Relaxed surfaces of ZnGeB2O6 (R-3)

Miller indices refer to the conventional cell with roughly a = 4.6 Å, c = 14.3 Å. A slab's termination, or an adsorbate's site, needn't be the most stable one. Unless it was free, the lattice is the bulk crystal's, which may come from another functional.

A (10-14) slab (8 B, 4 Ge, 24 O and 4 Zn atoms), relaxed in r2SCAN:
40
Lattice="4.5855 0 0 0 7.1449 0 0 0 23.7284" pbc="T T F"
O 3.932 6.27 7.016
O 0.856 2.739 7.144
B 4.518 0.116 7.654
O 1.347 0.259 7.712
O 3.245 3.485 7.755
B 0.044 3.562 7.865
Zn 2.385 5.514 7.894
Ge 2.21 1.902 8.013
O 3.785 1.035 8.471
O 0.63 4.494 8.735
O 1.668 2.153 9.735
O 3.065 5.705 9.856
Zn 4.536 1.212 10.499
B 2.289 3.122 10.503
O 3.66 3.166 10.523
Ge 0.013 4.821 10.493
O 0.923 6.487 10.509
B 2.294 6.536 10.632
O 1.527 3.969 11.254
O 2.89 0.328 11.441
O 3.989 5.133 12.288
O 0.766 1.492 12.474
B 4.584 6.069 13.096
Ge 2.279 0.64 13.235
B 0.004 2.338 13.226
O 3.218 2.295 13.205
Zn 2.343 4.249 13.229
O 1.37 6.119 13.219
O 3.813 6.901 13.872
O 0.625 3.307 13.994
O 1.663 0.967 14.994
O 3.094 4.426 15.258
Ge 0.082 3.559 15.716
Zn 4.493 7.092 15.834
B 2.248 1.899 15.863
O 3.633 1.976 15.973
O 0.946 5.202 16.016
B 2.36 5.345 16.074
O 1.437 2.722 16.585
O 2.946 6.336 16.712

A (10-17) slab (24 B, 12 Ge, 72 O and 12 Zn atoms), relaxed in r2SCAN:
120
Lattice="9.171 0 0 -2.2928 10.4342 0 0 0 24.8946" pbc="T T F"
O 0.825 7.514 7.015
O 5.456 7.52 6.987
O -1.353 8.343 7.287
O 3.22 8.261 7.336
B 4.548 8.443 7.44
B 0.051 8.511 7.484
Zn 6.884 9.958 7.589
O -0.691 4.059 7.748
O 3.889 4.062 7.725
Ge 2.201 6.952 8.047
O 5.056 9.664 7.971
B -0.089 5.161 8.146
Ge 6.763 6.896 8.064
O 0.479 9.662 8.071
B 4.479 5.15 8.171
O 1.323 5.297 8.188
O 5.903 5.274 8.19
O 0.801 0.836 8.694
O -0.826 6.249 8.72
O 5.358 0.751 8.799
Zn 2.378 3.59 8.835
Zn 6.936 3.579 8.841
O 3.769 6.211 8.784
O 3.217 1.674 9.229
O 7.796 1.658 9.186
B -0.016 1.802 9.276
B 4.6 1.75 9.291
Ge 2.344 0.069 9.635
Ge 6.794 0.083 9.649
O 1.648 7.682 9.631
O 6.221 7.69 9.615
O 0.608 2.861 9.877
O 5.202 2.864 9.88
B 2.271 8.83 10.087
B 6.84 8.825 10.124
O -0.971 8.894 10.118
O 3.638 8.883 10.1
O 6.076 9.875 10.541
Zn 4.514 7.006 10.631
O 1.511 9.837 10.612
O 3.054 4.258 10.688
O 7.643 4.269 10.678
Zn -0.044 7.039 10.652
O 0.915 5.198 11.11
O 5.504 5.195 11.118
B 2.285 5.267 11.207
B 6.874 5.275 11.208
O 1.686 0.802 11.282
O 6.27 0.797 11.346
Ge 0.008 3.581 11.521
Ge 4.6 3.57 11.518
O 2.882 6.386 11.738
O 7.472 6.398 11.728
B 2.291 1.898 11.855
B 6.874 1.902 11.887
O 3.666 1.97 11.949
O 8.25 1.983 11.938
Zn 0.002 0.155 12.436
O 1.523 2.894 12.418
O 6.109 2.902 12.449
O 5.355 7.824 12.446
Zn 4.584 0.136 12.459
O 0.77 7.831 12.476
O -1.373 8.755 12.946
O 3.214 8.742 12.957
B 0.002 8.828 13.04
B 4.59 8.823 13.007
O -0.589 4.339 13.156
O 3.992 4.327 13.166
Ge 2.284 7.144 13.374
Ge 6.863 7.156 13.377
O 5.194 9.928 13.548
O 0.607 9.923 13.612
B 0.007 5.458 13.688
B 4.59 5.451 13.687
O 1.378 5.528 13.785
O 5.959 5.53 13.777
Zn 2.337 3.686 14.242
O -0.761 6.467 14.207
O 3.82 6.457 14.216
O 0.782 0.888 14.282
Zn 6.95 3.719 14.263
O 5.388 0.85 14.354
O 3.264 1.831 14.777
O 7.826 1.842 14.794
B 0.021 1.895 14.807
B 4.624 1.9 14.77
O 1.685 7.864 15.017
O 6.262 7.861 15.014
Ge 6.962 0.208 15.245
Ge 2.242 0.222 15.26
O 0.645 3.043 15.264
O 5.243 3.035 15.28
B 2.309 8.924 15.619
B 6.864 8.975 15.604
O -0.924 9.051 15.666
O 3.668 9.067 15.708
O 7.695 4.514 16.11
Zn -0.085 7.135 16.06
Zn 4.527 7.146 16.054
O 6.105 9.975 16.096
O 3.119 4.476 16.175
O 1.492 9.889 16.2
O 0.97 5.428 16.706
O 5.561 5.451 16.705
B 2.382 5.564 16.748
B 6.985 5.576 16.724
O 1.814 1.063 16.823
Ge 0.092 3.773 16.848
Ge 4.701 3.829 16.831
O 6.408 1.062 16.923
O 2.983 6.667 17.147
O 7.574 6.663 17.17
Zn 4.58 0.767 17.305
B 2.242 2.214 17.41
B 6.916 2.282 17.455
O 3.646 2.383 17.608
O 8.244 2.464 17.559
O 1.467 3.211 17.879
O 6.008 3.205 17.907

A (01-12) slab (6 B, 3 Ge, 18 O and 3 Zn atoms), relaxed in r2SCAN:
30
Lattice="4.5855 0 0 0 5.4793 0 0 0 24.2619" pbc="T T F"
O 1.198 4.473 7.167
B 4.47 4.517 7.504
O 3.623 0.141 7.707
O 3.755 3.371 7.855
Ge 2.322 4.378 8.59
Zn 4.504 1.676 8.673
O 1.663 2.694 9.296
O 0.915 5.343 9.487
O 3.284 4.753 10.233
B 2.263 2.155 10.423
B 0.068 4.726 10.375
O 3.637 2.094 10.499
O 1.514 1.603 11.437
O 0.629 4.113 11.474
Ge 0 2.463 12.131
Zn 2.293 5.202 12.131
O 3.957 0.812 12.787
O 3.072 3.322 12.825
O 0.948 2.831 13.763
B 2.323 2.77 13.839
B 4.518 0.199 13.887
O 1.302 0.172 14.029
O 3.67 5.062 14.775
O 2.923 2.231 14.966
Zn 0.082 3.249 15.589
Ge 2.263 0.547 15.672
O 0.831 1.554 16.407
O 0.963 4.784 16.555
B 0.115 0.408 16.758
O 3.388 0.452 17.095

A (0001) slab (12 B, 6 Ge, 36 O and 6 Zn atoms), relaxed in r2SCAN:
60
Lattice="4.5855 0 0 0 7.9424 0 0 0 28.3316" pbc="T T F"
Zn 0.004 0.007 7.724
O 1.817 7.847 8.121
O 3.74 1.592 8.164
O 3.65 6.405 8.166
B 2.282 6.532 8.235
O 1.343 2.481 8.26
B 0.011 2.711 8.267
O 3.993 3.894 8.327
O 1.48 5.484 8.298
Ge 2.277 1.406 9.361
Ge 0.025 5.218 9.364
O 3.194 0.096 10.405
O 0.752 1.134 10.47
O 2.912 2.736 10.504
B 2.315 3.981 10.468
O 0.949 4.066 10.541
O 3.081 5.121 10.499
O 0.585 6.713 10.466
B 4.567 7.939 10.474
Zn 2.28 6.606 11.749
Zn 0.013 2.66 11.778
O 1.527 0.178 13.047
O 3.668 1.221 13.041
B 2.296 1.319 13.075
O 1.692 2.555 13.058
O 3.815 4.158 13.059
O 1.369 5.206 13.065
B 4.582 5.299 13.082
O 3.979 6.536 13.051
Ge 0 0 14.166
Ge 2.293 3.971 14.166
B 0.003 2.643 15.25
O 0.606 1.406 15.28
O 3.217 2.736 15.267
O 0.771 3.785 15.273
O 2.894 5.388 15.274
B 2.29 6.623 15.256
O 0.917 6.721 15.291
O 3.059 7.764 15.284
Zn 2.305 1.336 16.583
Zn 4.573 5.283 16.554
O 1.504 2.822 17.833
O 3.637 3.876 17.791
O 1.674 5.206 17.828
B 0.018 0.003 17.858
O 4 1.229 17.866
B 2.27 3.961 17.863
O 3.834 6.808 17.862
O 1.392 7.846 17.926
Ge 4.56 2.724 18.967
Ge 2.309 6.536 18.971
O 3.106 2.458 20.034
O 0.592 4.048 20.004
B 2.303 1.41 20.097
B 4.574 5.232 20.065
O 3.242 5.461 20.072
O 2.768 0.095 20.211
O 0.935 1.537 20.166
O 0.845 6.351 20.168
Zn 4.582 7.935 20.607
